Relaxed crystal structures

Ba5Nb2O9(O2) (C2/c), relaxed in r2SCAN+rVV10:
{"group": "C2/c", "cell": {"a": 6.031, "b": 10.383, "c": 18.324, "beta": 91.15}, "sites": [["Ba", "4e", 0, 0.1642, 0.25], ["Ba", "8f", 0.0018, 0.4994, 0.3607], ["Ba", "8f", 0.0105, 0.1643, 0.4787], ["Nb", "8f", 0.0052, 0.1669, 0.6699], ["O", "4e", 0, 0.6847, 0.25], ["O", "8f", 0.0225, 0.0052, 0.6232], ["O", "8f", 0.1064, 0.4633, 0.5007], ["O", "8f", 0.2143, 0.2438, 0.8913], ["O", "8f", 0.2219, 0.0956, 0.7557], ["O", "8f", 0.244, 0.2556, 0.3737]]}

Ba2ScNbO6 (Fm-3m), relaxed in r2SCAN+rVV10:
{"group": "Fm-3m", "cell": {"a": 8.213}, "sites": [["Ba", "8c", 0.25, 0.25, 0.25], ["Sc", "4a", 0, 0, 0], ["Nb", "4b", 0.5, 0.5, 0.5], ["O", "24e", 0.2569, 0, 0]]}

Ba3MgTa2O9 (P-3m1), relaxed in r2SCAN+rVV10:
{"group": "P-3m1", "cell": {"a": 5.76, "c": 7.079}, "sites": [["Ba", "1a", 0, 0, 0], ["Ba", "2d", "1/3", "2/3", 0.3365], ["Mg", "1b", 0, 0, 0.5], ["Ta", "2d", "1/3", "2/3", 0.8229], ["O", "3e", 0.5, 0, 0], ["O", "6i", 0.1715, 0.8285, 0.6748]]}
